Relaxed point defects in Y2Si2O7 (P21/c)

Each is one defect in a periodic cell, named by the atoms that it adds and removes. Nearby atoms may have rearranged, and its site needn't be the most stable one. Unless it was free, the lattice is the bulk crystal's, which may come from another functional.

One interstitial Ni atom (NiO56Si16Y16, charge +3, atomic moments summing to 0.9 μB), loosely relaxed in HSE06:
89
Lattice="-8.8136 0 -5.5542 0 -10.8518 0 -1.1763 0 11.1256" pbc="T T T"
O -7.599 -4.939 -4.759
O -8.445 -8.639 -4.097
O -5.794 -10.294 -3.511
Si -8.393 -4.187 -3.537
Y -6.213 -1.641 -3.299
O -6.22 -7.397 -2.964
O -7.363 -3.435 -2.547
Y -7.322 -9.275 -2.266
Si -5.06 -6.672 -2.09
O -7.792 -0.554 -1.997
O -3.938 -7.658 -1.455
O -5.121 -2.161 -1.405
O -8.875 -7.407 -0.978
O -5.766 -5.867 -0.844
Si -8.647 -1.242 -0.793
Si -3.958 -1.23 -0.771
Y -1.747 -3.81 -0.497
Y -6.458 -3.705 -0.522
O -6.41 -8.891 -0.256
O -1.744 -8.896 -0.226
O -9.394 -0.023 0.013
O -4.683 -0.054 0.101
O -2.936 -2.017 0.206
O -7.661 -1.989 0.25
Y -2.903 -7.078 0.462
Y -7.109 -6.94 0.543
Si -5.438 -9.664 0.808
Si -0.746 -9.653 0.813
O -8.079 -4.947 0.76
O -3.32 -4.909 0.782
O -9.072 -8.62 1.35
O -4.329 -8.615 1.389
O -5.352 -3.229 1.356
O -0.728 -3.233 1.402
O -1.622 -10.299 2.037
O -6.345 -10.247 2.033
Si -8.869 -4.176 1.989
Si -4.231 -4.232 1.964
Y -6.695 -1.62 2.288
Y -2.11 -1.645 2.262
O -6.804 -7.391 2.637
O -2.012 -7.376 2.59
O -5.069 -5.47 2.655
O -9.504 -5.329 2.947
O -0.358 -5.313 2.956
O -3.257 -3.494 3.03
O -7.846 -3.399 2.967
Y -3.237 -9.204 3.275
Y -7.929 -9.242 3.351
Si -5.736 -6.626 3.578
Si -1.124 -6.54 3.617
O -8.37 -0.55 3.555
O -3.728 -0.51 3.566
O -9.355 -7.646 4.139
O -4.576 -7.611 4.146
O -1.005 -2.169 4.147
O -5.683 -2.204 4.209
Si -9.238 -1.21 4.779
Si -4.556 -1.201 4.803
O -6.431 -6 4.933
O -2.037 -6.064 4.956
Y -7.089 -3.768 5.056
Y -2.358 -3.7 5.062
O -7.046 -8.866 5.359
O -2.313 -8.827 5.421
O -9.945 -10.827 5.585
O -5.334 -0.033 5.633
O -8.251 -2.002 5.794
O -3.508 -1.923 5.814
Ni -1.223 -7.295 6.085
Y -8.275 -7.086 6.08
Y -4.141 -6.864 6.148
O -3.997 -4.686 6.222
Si -1.372 -9.771 6.383
Si -6.085 -9.674 6.395
O -4.939 -8.706 7.035
O -6.074 -3.272 7.001
O -1.266 -3.267 6.959
Si -4.852 -4.181 7.511
O -2.172 -10.347 7.649
O -2.349 -7.164 7.662
Y -2.664 -1.708 7.884
O -5.416 -5.672 8.01
O -3.895 -3.479 8.603
Y -3.778 -9.298 8.883
Si -1.559 -6.568 9.035
O -4.294 -0.534 9.126
O -1.58 -2.188 9.743
O -2.61 -6.039 10.147

One interstitial Ni atom (NiO56Si16Y16, charge +2, atomic moments summing to 1.9 μB), relaxed in HSE06:
89
Lattice="-8.8136 0 -5.5542 0 -10.8518 0 -1.1763 0 11.1256" pbc="T T T"
O -8.792 -10.841 -5.538
O -7.572 -4.923 -4.747
O -8.427 -8.646 -4.104
O -5.824 -10.28 -3.491
Si -8.397 -4.179 -3.535
Y -6.215 -1.614 -3.304
O -6.185 -7.421 -2.956
O -7.368 -3.406 -2.555
Y -7.375 -9.225 -2.212
Si -5.054 -6.673 -2.065
O -7.804 -0.546 -2.022
O -3.92 -7.629 -1.406
O -5.12 -2.114 -1.404
O -8.746 -7.45 -1.109
O -5.792 -5.861 -0.849
Si -8.665 -1.207 -0.808
Si -3.937 -1.192 -0.797
Y -1.778 -3.765 -0.48
Y -6.448 -3.692 -0.55
O -6.38 -8.875 -0.221
O -1.711 -8.859 -0.232
O -4.599 -10.805 0.02
O -2.957 -1.983 0.222
O -7.684 -1.949 0.249
Y -2.874 -7.072 0.508
Y -7.209 -6.959 0.494
O -7.995 -4.858 0.658
Si -5.392 -9.65 0.823
Si -0.737 -9.642 0.812
O -3.356 -4.898 0.779
O -9.01 -8.67 1.435
O -4.288 -8.614 1.437
O -5.394 -3.23 1.368
O -0.722 -3.209 1.396
Si -8.891 -4.264 1.895
O -6.287 -10.316 2.021
O -1.62 -10.279 2.034
Si -4.25 -4.212 1.97
Y -6.781 -1.664 2.294
Y -2.112 -1.616 2.275
O -9.591 -5.676 2.44
O -6.767 -7.383 2.601
O -1.986 -7.368 2.611
O -5.037 -5.431 2.733
O -0.368 -5.295 2.936
O -7.954 -3.562 3.011
O -3.268 -3.441 3.003
Y -7.884 -9.238 3.32
Y -3.186 -9.172 3.333
O -8.387 -0.561 3.545
Si -5.736 -6.621 3.582
O -3.725 -0.485 3.602
Si -1.066 -6.555 3.66
O -9.296 -7.62 4.173
O -4.589 -7.615 4.163
O -5.707 -2.207 4.183
O -1.019 -2.157 4.155
Si -9.254 -1.213 4.777
Si -4.579 -1.209 4.801
O -6.477 -6.008 4.918
O -2.002 -5.99 4.925
Y -2.372 -3.733 5.023
Y -7.088 -3.787 5.086
O -7.048 -8.879 5.359
O -0.598 -10.795 5.478
O -2.309 -8.738 5.468
O -5.387 -0.081 5.664
O -8.252 -1.998 5.781
O -3.544 -1.959 5.805
Y -8.252 -7.09 6.107
Y -4.08 -6.921 6.162
O -4.003 -4.725 6.222
Ni -1.281 -7.168 6.333
Si -6.112 -9.689 6.41
Si -1.343 -9.705 6.386
O -1.278 -3.304 6.945
O -4.955 -8.728 7.03
O -6.068 -3.277 7.011
Si -4.847 -4.199 7.51
O -2.17 -10.37 7.603
Y -2.665 -1.701 7.847
O -2.577 -7.386 7.944
O -5.419 -5.674 8.027
O -3.888 -3.492 8.597
Y -3.764 -9.267 8.865
Si -1.595 -6.652 9.061
O -4.248 -0.556 9.091
O -1.593 -2.187 9.732
O -2.46 -5.927 10.217

One interstitial Ni atom (NiO56Si16Y16, charge +1, atomic moments summing to 1 μB), relaxed in HSE06:
89
Lattice="-8.8136 0 -5.5542 0 -10.8518 0 -1.1763 0 11.1256" pbc="T T T"
O -8.401 -8.666 -4.134
Si -8.37 -4.21 -3.561
O -5.725 -10.325 -3.539
Y -6.181 -1.665 -3.288
O -6.126 -7.449 -3.009
O -9.099 -5.435 -2.778
O -7.363 -3.452 -2.541
Y -7.347 -9.222 -2.239
O -7.778 -0.575 -2.069
Si -5.133 -6.655 -2
O -8.691 -7.599 -1.35
O -3.989 -7.63 -1.373
O -5.096 -2.179 -1.399
O -5.972 -5.955 -0.783
O -1.319 -5.984 -0.758
Si -8.636 -1.19 -0.825
Si -3.948 -1.213 -0.78
Y -6.473 -3.776 -0.505
Y -1.788 -3.808 -0.463
O -6.434 -8.868 -0.218
O -1.743 -8.87 -0.188
O -9.275 -10.735 -0.08
O -4.683 -10.836 -0.005
O -0.022 -0.02 0.038
O -7.666 -1.969 0.213
O -2.964 -1.997 0.243
Y -2.929 -7.052 0.537
Y -7.57 -7.044 0.52
Si -5.443 -9.646 0.806
Si -0.739 -9.641 0.829
O -8.089 -4.873 0.753
O -3.403 -4.877 0.799
O -4.297 -8.661 1.411
O -8.952 -8.611 1.433
O -5.421 -3.233 1.388
O -0.714 -3.235 1.407
O -6.317 -10.312 2.02
Si -8.962 -4.238 1.982
Si -4.268 -4.191 2.014
O -1.601 -10.285 2.061
Y -6.828 -1.647 2.252
Y -2.066 -1.62 2.254
O -6.714 -7.389 2.577
O -2.039 -7.395 2.573
O -5.002 -5.386 2.844
O -7.981 -3.461 3.012
O -3.263 -3.405 3.024
Y -7.894 -9.189 3.305
Y -3.216 -9.188 3.277
O -3.76 -0.543 3.442
Si -5.734 -6.619 3.617
Si -1.03 -6.63 3.592
O -8.422 -0.53 3.551
O -5.72 -2.258 4.12
O -9.296 -7.614 4.193
O -4.575 -7.595 4.216
O -1.027 -2.127 4.182
Si -4.606 -1.238 4.643
O -6.608 -5.983 4.846
O -1.894 -5.943 4.806
Si -9.243 -1.206 4.799
Y -2.355 -3.76 5.035
Y -7.095 -3.808 5.053
O -2.28 -8.821 5.336
O -5.441 -10.85 5.404
O -7.07 -8.819 5.363
O -8.217 -1.967 5.793
O -3.569 -1.802 5.783
Y -8.261 -7.044 6.101
Y -3.481 -7.017 6.08
Ni -3.695 -10.549 6.331
Si -6.116 -9.647 6.348
Si -1.227 -9.586 6.317
O -8.703 -4.86 6.323
O -3.94 -4.828 6.301
O -4.804 -8.825 6.905
O -5.986 -3.262 6.946
O -1.3 -3.248 6.942
O -2.122 -10.324 7.512
Si -4.83 -4.23 7.541
Y -2.621 -1.72 7.924
O -2.648 -7.436 8.132
O -5.528 -5.507 8.27
O -0.909 -5.453 8.307
O -3.839 -3.476 8.589
Y -3.81 -9.204 8.948
Si -1.637 -6.65 9.139
O -4.214 -0.553 9.15
O -1.575 -2.21 9.777

One interstitial Ni atom (NiO56Si16Y16), relaxed in HSE06:
89
Lattice="-8.8136 0 -5.5542 0 -10.8518 0 -1.1763 0 11.1256" pbc="T T T"
O -8.807 -10.846 -5.548
O -8.401 -8.662 -4.16
Si -8.341 -4.219 -3.582
O -5.733 -10.322 -3.54
Y -6.207 -1.643 -3.268
O -6.155 -7.402 -3.01
O -9.063 -5.483 -2.849
O -7.362 -3.463 -2.533
Y -7.326 -9.218 -2.268
Si -5.153 -6.633 -1.993
O -7.815 -0.544 -2.01
O -8.696 -7.641 -1.407
O -4.015 -7.615 -1.377
O -5.095 -2.173 -1.388
O -6.007 -5.955 -0.775
O -1.272 -5.932 -0.766
Si -8.661 -1.202 -0.769
Si -3.949 -1.201 -0.776
Y -6.433 -3.76 -0.494
Y -1.781 -3.761 -0.495
O -6.455 -8.885 -0.222
O -1.743 -8.867 -0.223
O -4.693 -10.841 0.012
O -2.948 -1.966 0.247
O -7.63 -1.945 0.242
Y -7.613 -7.052 0.501
Y -2.932 -7.06 0.492
Si -5.446 -9.634 0.804
Si -0.744 -9.637 0.8
O -3.398 -4.869 0.759
O -7.929 -4.788 0.845
O -8.987 -8.687 1.403
O -4.296 -8.651 1.396
O -5.38 -3.206 1.411
O -0.691 -3.245 1.393
O -6.291 -10.298 2.041
O -1.6 -10.306 2.025
Si -4.241 -4.204 2
Si -8.908 -4.142 1.991
Y -6.766 -1.628 2.296
Y -2.054 -1.642 2.293
O -6.754 -7.394 2.548
O -2.022 -7.445 2.494
O -4.998 -5.416 2.782
O -3.228 -3.453 3.02
O -7.962 -3.433 3.092
Y -7.919 -9.204 3.285
Y -3.218 -9.209 3.29
Si -1.007 -6.681 3.493
O -3.671 -0.546 3.547
Si -5.747 -6.632 3.565
O -8.385 -0.541 3.552
O -9.275 -7.584 4.171
O -4.604 -7.625 4.153
O -5.679 -2.18 4.18
O -0.988 -2.192 4.183
O -1.949 -5.997 4.658
O -6.591 -5.983 4.809
Si -9.236 -1.206 4.785
Si -4.535 -1.195 4.776
Y -7.019 -3.783 5.087
Y -2.379 -3.749 5.088
O -7.055 -8.872 5.346
O -2.373 -8.867 5.349
O -5.294 -10.831 5.545
O -0.621 -10.85 5.561
O -8.228 -1.968 5.803
O -3.54 -1.947 5.814
Y -8.22 -7.056 6.079
Y -3.636 -7.084 6.091
O -8.644 -4.855 6.314
O -4.055 -4.845 6.267
Si -6.059 -9.651 6.361
Si -1.352 -9.628 6.359
Ni -1.287 -5.933 6.368
O -4.918 -8.684 6.99
O -5.999 -3.211 6.996
O -1.221 -3.122 6.974
Si -4.841 -4.203 7.55
O -2.204 -10.286 7.597
Y -2.647 -1.612 7.856
O -2.686 -7.427 8.179
O -0.899 -5.467 8.208
O -5.559 -5.445 8.325
O -3.808 -3.464 8.559
Y -3.826 -9.223 8.874
Si -1.643 -6.649 9.137
O -4.265 -0.552 9.121
O -1.586 -2.176 9.748

One interstitial Ni atom (NiO56Si16Y16, charge -1, atomic moments summing to 1 μB), loosely relaxed in HSE06:
89
Lattice="-8.8136 0 -5.5542 0 -10.8518 0 -1.1763 0 11.1256" pbc="T T T"
O -7.505 -4.959 -4.646
O -8.434 -8.624 -4.138
O -5.783 -10.331 -3.566
Si -8.391 -4.223 -3.494
Y -6.197 -1.665 -3.305
O -6.164 -7.434 -3.004
O -7.386 -3.42 -2.507
Y -7.335 -9.218 -2.265
O -7.816 -0.544 -2.065
Si -5.13 -6.648 -2.032
O -8.69 -7.602 -1.371
O -3.993 -7.627 -1.411
O -5.107 -2.162 -1.421
O -1.455 -6.096 -0.826
O -5.952 -5.925 -0.813
Si -8.676 -1.185 -0.831
Si -3.941 -1.208 -0.805
Y -1.637 -3.854 -0.607
Y -6.508 -3.748 -0.469
O -6.419 -8.893 -0.244
O -1.764 -8.897 -0.206
O -4.707 -0.063 0.077
O -2.907 -1.992 0.17
O -7.66 -1.895 0.209
Y -7.544 -7.026 0.502
Y -2.936 -7.047 0.489
O -8.097 -4.822 0.737
Si -5.444 -9.66 0.806
Si -0.749 -9.629 0.816
O -3.337 -4.864 0.751
O -8.969 -8.69 1.333
O -4.29 -8.68 1.394
O -0.693 -3.266 1.373
O -5.348 -3.212 1.367
O -6.328 -10.27 2.037
O -1.596 -10.326 2.032
Si -4.215 -4.215 1.962
Si -9.069 -4.333 2.14
Y -2.101 -1.685 2.232
Y -6.767 -1.642 2.267
O -6.75 -7.399 2.536
O -2.037 -7.401 2.562
O -4.99 -5.453 2.701
O -0.387 -5.334 2.944
O -7.847 -3.454 2.891
O -3.236 -3.481 3.032
Y -7.96 -9.177 3.264
Y -3.221 -9.232 3.281
Si -5.744 -6.625 3.534
O -3.724 -0.567 3.52
O -8.366 -0.516 3.542
Si -1.059 -6.657 3.613
O -9.726 -4.745 3.749
O -4.615 -7.635 4.118
O -9.259 -7.485 4.144
O -1.001 -2.187 4.143
O -5.733 -2.212 4.177
O -6.562 -5.972 4.795
Si -9.253 -1.152 4.755
Si -4.569 -1.245 4.754
O -1.952 -6.07 4.874
Y -7.23 -3.807 4.993
Y -2.304 -3.791 5.105
O -7.041 -8.894 5.323
O -2.41 -8.84 5.348
O -0.655 -10.809 5.448
O -9.924 -10.774 5.578
O -5.299 -0.038 5.582
O -8.295 -1.982 5.771
O -3.535 -1.991 5.761
Y -8.217 -7.086 6.063
Y -3.769 -7.052 6.063
O -4.006 -4.829 6.232
Si -1.355 -9.616 6.31
Si -6.069 -9.685 6.358
Ni -1.245 -6.23 6.79
O -6.061 -3.275 6.909
O -4.927 -8.712 6.988
O -1.317 -3.218 7.028
Si -4.868 -4.213 7.479
O -2.164 -10.284 7.57
Y -2.705 -1.626 7.826
O -2.577 -7.261 7.991
O -5.536 -5.535 8.181
O -3.893 -3.451 8.531
Y -3.707 -9.141 8.845
Si -1.505 -6.369 9.067
O -4.297 -0.467 9.105
O -1.638 -2.045 9.708

One interstitial Ni atom (NiO56Si16Y16, charge -2), relaxed in HSE06:
89
Lattice="-8.8136 0 -5.5542 0 -10.8518 0 -1.1763 0 11.1256" pbc="T T T"
O -7.544 -4.999 -4.606
O -8.444 -8.635 -4.127
O -5.798 -10.33 -3.564
Si -8.408 -4.223 -3.464
Y -6.202 -1.663 -3.319
O -6.165 -7.45 -3.022
O -7.381 -3.412 -2.508
Y -7.346 -9.205 -2.234
O -7.82 -0.542 -2.091
Si -5.136 -6.66 -2.046
O -8.699 -7.586 -1.387
O -4.015 -7.646 -1.407
O -5.075 -2.124 -1.446
O -1.47 -6.091 -0.855
O -5.948 -5.912 -0.848
Si -8.65 -1.188 -0.836
Si -3.917 -1.176 -0.809
Y -1.603 -3.863 -0.625
Y -6.403 -3.729 -0.488
O -6.455 -8.857 -0.228
O -1.78 -8.901 -0.192
O -4.693 -0.003 0.029
O -2.897 -1.965 0.176
O -7.601 -1.866 0.186
Y -2.944 -7.044 0.472
Y -7.657 -6.906 0.532
Si -5.461 -9.629 0.792
Si -0.763 -9.634 0.825
O -3.336 -4.857 0.754
O -7.857 -4.68 0.767
O -8.988 -8.685 1.336
O -4.301 -8.66 1.394
O -0.695 -3.267 1.374
O -5.289 -3.165 1.39
O -6.316 -10.276 2.028
O -1.611 -10.332 2.04
Si -4.197 -4.209 1.985
Si -9.031 -4.361 2.055
Y -6.777 -1.666 2.266
Y -2.105 -1.701 2.256
O -6.759 -7.38 2.525
O -2.051 -7.383 2.555
O -4.99 -5.443 2.711
O -7.869 -3.432 2.913
O -0.435 -5.283 3.015
O -3.206 -3.499 3.057
Y -7.958 -9.165 3.234
Y -3.244 -9.228 3.275
Si -5.751 -6.622 3.534
O -3.742 -0.574 3.53
O -8.368 -0.499 3.548
Si -1.087 -6.652 3.63
O -9.682 -4.771 3.764
O -4.63 -7.637 4.124
O -9.286 -7.524 4.148
O -5.744 -2.236 4.183
O -0.983 -2.189 4.15
O -6.585 -5.981 4.793
Si -4.577 -1.277 4.762
Si -9.258 -1.145 4.752
O -1.983 -6.109 4.9
Y -7.299 -3.834 4.971
Y -2.245 -3.834 5.144
O -7.047 -8.912 5.313
O -2.418 -8.882 5.325
O -0.62 -10.797 5.432
O -9.94 -10.779 5.582
O -5.322 -0.081 5.603
O -8.307 -1.979 5.771
O -3.533 -2.013 5.763
Y -8.238 -7.107 6.047
Y -3.738 -7.076 6.094
O -4.003 -4.834 6.22
Si -1.352 -9.624 6.3
Si -6.08 -9.702 6.354
Ni -1.319 -6.187 6.859
O -6.08 -3.298 6.91
O -4.935 -8.74 6.98
O -1.245 -3.145 7.011
Si -4.87 -4.226 7.462
O -2.156 -10.312 7.552
Y -2.677 -1.637 7.807
O -2.659 -7.371 8.035
O -5.514 -5.57 8.155
O -3.889 -3.467 8.517
Y -3.717 -9.148 8.846
Si -1.509 -6.387 9.036
O -4.263 -0.479 9.089
O -1.638 -2.047 9.709

One interstitial Ni atom (NiO56Si16Y16, charge -3, atomic moments summing to 0.6 μB), loosely relaxed in HSE06:
89
Lattice="-8.8136 0 -5.5542 0 -10.8518 0 -1.1763 0 11.1256" pbc="T T T"
O -8.388 -8.724 -4.074
Si -8.397 -4.265 -3.604
O -5.692 -10.369 -3.536
Y -6.214 -1.689 -3.301
O -6.13 -7.441 -2.917
O -4.399 -5.448 -2.758
O -7.346 -3.565 -2.592
O -7.857 -0.746 -2.213
Y -7.379 -9.328 -2.102
Si -5.146 -6.632 -1.907
O -8.619 -7.529 -1.371
O -5.13 -2.193 -1.386
O -3.953 -7.564 -1.309
Si -3.987 -1.2 -0.78
Si -8.709 -1.005 -0.762
O -6.005 -5.909 -0.716
O -1.323 -5.934 -0.676
Y -6.618 -3.735 -0.492
Y -1.836 -3.741 -0.528
O -8.545 -10.178 -0.382
O -1.701 -8.839 -0.197
O -6.259 -8.713 -0.199
O -4.781 -0.028 0.038
O -2.987 -1.97 0.244
O -7.643 -1.853 0.232
Y -7.644 -7.125 0.568
Y -2.915 -7.106 0.605
Si -0.716 -9.66 0.801
O -8.138 -4.91 0.8
O -3.391 -4.905 0.791
Si -5.421 -9.61 0.856
O -9.012 -8.672 1.444
O -5.437 -3.303 1.388
O -0.709 -3.262 1.35
O -4.215 -8.747 1.504
O -1.626 -10.372 1.936
O -6.401 -10.229 2.003
Si -4.279 -4.262 2
Si -8.966 -4.228 2.037
Y -6.683 -1.579 2.255
Y -2.044 -1.673 2.389
O -2.02 -7.508 2.627
O -6.757 -7.442 2.627
O -0.378 -5.47 2.697
O -4.998 -5.498 2.794
O -9.616 -5.417 2.942
O -3.296 -3.493 3.035
O -7.939 -3.419 2.988
O -4.139 -0.679 3.206
Y -8.058 -9.231 3.281
Y -3.102 -9.402 3.441
Si -5.723 -6.708 3.634
Si -1.031 -6.668 3.595
O -8.324 -0.594 3.553
O -4.564 -7.668 4.231
O -0.899 -2.42 4.182
O -5.837 -2.259 4.234
O -9.318 -7.607 4.292
Si -4.657 -1.235 4.661
O -1.884 -5.969 4.801
Si -9.234 -1.22 4.753
O -6.577 -6.016 4.852
Y -7.132 -3.847 5.045
Y -2.36 -3.822 5.078
Ni -1.968 -0.922 5.201
O -7.045 -8.893 5.375
O -2.211 -8.753 5.379
O -9.926 -10.798 5.499
O -5.293 -10.834 5.492
O -3.644 -2.006 5.69
O -8.29 -2.026 5.795
Y -3.442 -7.123 6.099
Si -1.235 -9.868 6.207
Y -8.182 -7.138 6.176
O -8.713 -4.944 6.302
O -3.976 -4.922 6.339
Si -6.03 -9.67 6.376
O -6.016 -3.309 6.926
O -4.86 -8.716 6.984
O -1.369 -3.346 7.017
Si -4.842 -4.243 7.55
O -2.077 -10.149 7.802
Y -2.576 -1.512 7.756
O -2.645 -7.302 8.191
O -3.857 -3.422 8.544
Y -3.729 -9.197 8.875
O -4.305 -0.512 9.134
Si -1.63 -6.607 9.24
O -1.601 -2.154 9.706

One interstitial Ni atom (NiO56Si16Y16, charge -4), relaxed in HSE06:
89
Lattice="-8.8136 0 -5.5542 0 -10.8518 0 -1.1763 0 11.1256" pbc="T T T"
O -8.402 -8.716 -4.084
Si -8.385 -4.267 -3.601
Y -6.191 -1.694 -3.283
O -6.143 -7.429 -2.925
O -4.374 -5.466 -2.718
O -7.359 -3.579 -2.555
O -7.805 -0.747 -2.166
Y -7.405 -9.329 -2.127
Si -5.159 -6.638 -1.896
O -8.651 -7.525 -1.377
O -5.122 -2.199 -1.373
O -3.972 -7.592 -1.308
Si -3.989 -1.194 -0.774
O -6.022 -5.911 -0.71
O -1.322 -5.946 -0.673
Si -8.706 -1.03 -0.731
Y -6.628 -3.706 -0.454
Y -1.813 -3.741 -0.485
O -8.648 -10.191 -0.441
O -1.713 -8.876 -0.199
O -6.299 -8.704 -0.249
O -4.815 -0.002 -0.019
O -2.996 -1.962 0.253
O -7.639 -1.828 0.293
Y -7.671 -7.119 0.556
Y -2.916 -7.129 0.605
Si -0.721 -9.679 0.81
Si -5.466 -9.602 0.819
O -8.113 -4.904 0.836
O -3.385 -4.935 0.776
O -9.041 -8.668 1.404
O -5.408 -3.324 1.387
O -0.703 -3.249 1.387
O -4.266 -8.731 1.474
O -6.511 -10.173 1.92
O -1.615 -10.382 1.968
Si -4.266 -4.298 1.994
Si -8.921 -4.2 2.077
Y -6.489 -1.522 2.35
Y -2.158 -1.67 2.419
O -2.064 -7.51 2.636
O -6.799 -7.436 2.625
O -0.376 -5.506 2.645
O -5.002 -5.537 2.763
O -4.394 -0.635 2.887
O -9.613 -5.393 2.958
O -3.257 -3.569 3.024
O -7.872 -3.417 3.027
Y -8.1 -9.242 3.255
Y -3.219 -9.448 3.43
Si -5.747 -6.717 3.623
Si -1.064 -6.657 3.586
O -8.285 -0.602 3.577
O -4.591 -7.678 4.222
O -0.877 -2.35 4.217
O -9.329 -7.605 4.282
O -5.579 -2.309 4.274
Si -4.337 -1.176 4.591
O -6.565 -6.002 4.85
O -1.891 -5.924 4.793
Si -9.195 -1.23 4.774
Y -6.996 -3.789 5.054
Y -2.435 -3.726 5.144
Ni -2.144 -0.93 5.082
O -5.267 -10.794 5.332
O -2.248 -8.769 5.35
O -7.05 -8.873 5.35
O -9.897 -10.802 5.515
O -8.231 -2.022 5.808
O -3.716 -2.089 6.043
Y -3.441 -7.12 6.072
Si -1.277 -9.878 6.179
Y -8.176 -7.122 6.159
Si -5.998 -9.7 6.288
O -8.687 -4.92 6.301
O -3.989 -4.94 6.372
O -4.852 -8.731 6.952
O -6.039 -3.346 7.012
O -1.312 -3.311 7.043
O -6.841 -10.393 7.518
Si -4.825 -4.245 7.598
O -2.066 -10.153 7.791
Y -2.565 -1.527 7.801
O -2.645 -7.293 8.178
O -3.832 -3.462 8.613
Y -3.744 -9.195 8.852
Si -1.632 -6.594 9.23
O -4.289 -0.507 9.151
O -1.567 -2.172 9.758

One interstitial Ni atom (NiO56Si16Y16, charge +4, atomic moments summing to 1.8 μB), loosely relaxed in HSE06:
89
Lattice="-8.8136 0 -5.5542 0 -10.8518 0 -1.1763 0 11.1256" pbc="T T T"
O -8.771 -0.019 -5.514
O -7.654 -4.956 -4.8
O -8.46 -8.661 -4.104
Si -8.442 -4.215 -3.572
O -5.79 -10.32 -3.509
Y -6.279 -1.653 -3.356
O -6.243 -7.411 -2.959
O -7.408 -3.46 -2.583
Y -7.332 -9.286 -2.272
Si -5.074 -6.691 -2.094
O -7.831 -0.566 -1.998
O -3.097 -0.605 -1.868
O -3.961 -7.685 -1.46
O -5.217 -2.173 -1.458
O -8.888 -7.434 -0.992
O -5.775 -5.869 -0.852
Si -8.65 -1.253 -0.767
Si -4.091 -1.267 -0.765
Y -6.536 -3.737 -0.606
Y -1.736 -3.9 -0.534
O -6.434 -8.904 -0.252
O -1.732 -8.935 -0.255
O -9.401 -0.066 0.068
O -4.774 -0.103 0.127
O -3.203 -2.186 0.304
O -7.64 -2.004 0.258
Y -2.891 -7.153 0.445
Y -7.132 -6.958 0.515
O -8.092 -4.946 0.731
Si -5.472 -9.667 0.82
Si -0.753 -9.682 0.81
O -3.24 -4.993 0.816
O -5.14 -3.168 1.248
O -4.33 -8.652 1.375
O -9.104 -8.649 1.357
O -0.77 -3.24 1.378
O -1.653 -10.326 2.017
Si -4.123 -4.286 1.972
Si -8.863 -4.184 1.978
O -6.367 -10.225 2.063
Y -2.085 -1.655 2.331
Y -6.741 -1.562 2.305
O -6.814 -7.383 2.611
O -2.02 -7.416 2.582
O -5.152 -5.392 2.607
O -0.39 -5.336 2.935
O -7.791 -3.418 2.914
O -9.508 -5.312 2.959
O -3.215 -3.538 3.063
Y -3.26 -9.222 3.279
Y -7.946 -9.234 3.355
Si -5.755 -6.602 3.547
O -8.422 -0.565 3.529
Si -1.141 -6.57 3.606
O -3.712 -0.539 3.575
O -9.35 -7.642 4.126
O -4.566 -7.557 4.095
O -5.685 -2.219 4.168
O -1 -2.199 4.179
Si -9.272 -1.235 4.763
Si -4.563 -1.225 4.798
O -2.057 -6.09 4.943
O -6.451 -5.999 4.907
Y -7.083 -3.787 5.035
Y -2.355 -3.734 5.104
O -7.055 -8.876 5.358
O -2.328 -8.863 5.411
O -5.351 -0.052 5.611
O -8.27 -2.046 5.742
O -3.53 -1.953 5.816
Ni -1.242 -7.327 6.068
Y -8.285 -7.103 6.085
Y -4.165 -6.881 6.139
O -4.013 -4.701 6.229
Si -1.404 -9.799 6.396
Si -6.095 -9.693 6.385
O -4.945 -8.729 7.023
O -6.104 -3.288 6.991
O -1.261 -3.259 6.98
Si -4.882 -4.197 7.51
O -2.231 -10.37 7.65
O -2.345 -7.161 7.635
Y -2.701 -1.73 7.881
O -5.442 -5.691 8
O -3.935 -3.5 8.62
Y -3.828 -9.342 8.885
Si -1.557 -6.579 9.007
O -1.637 -2.207 9.758
O -2.621 -6.075 10.119
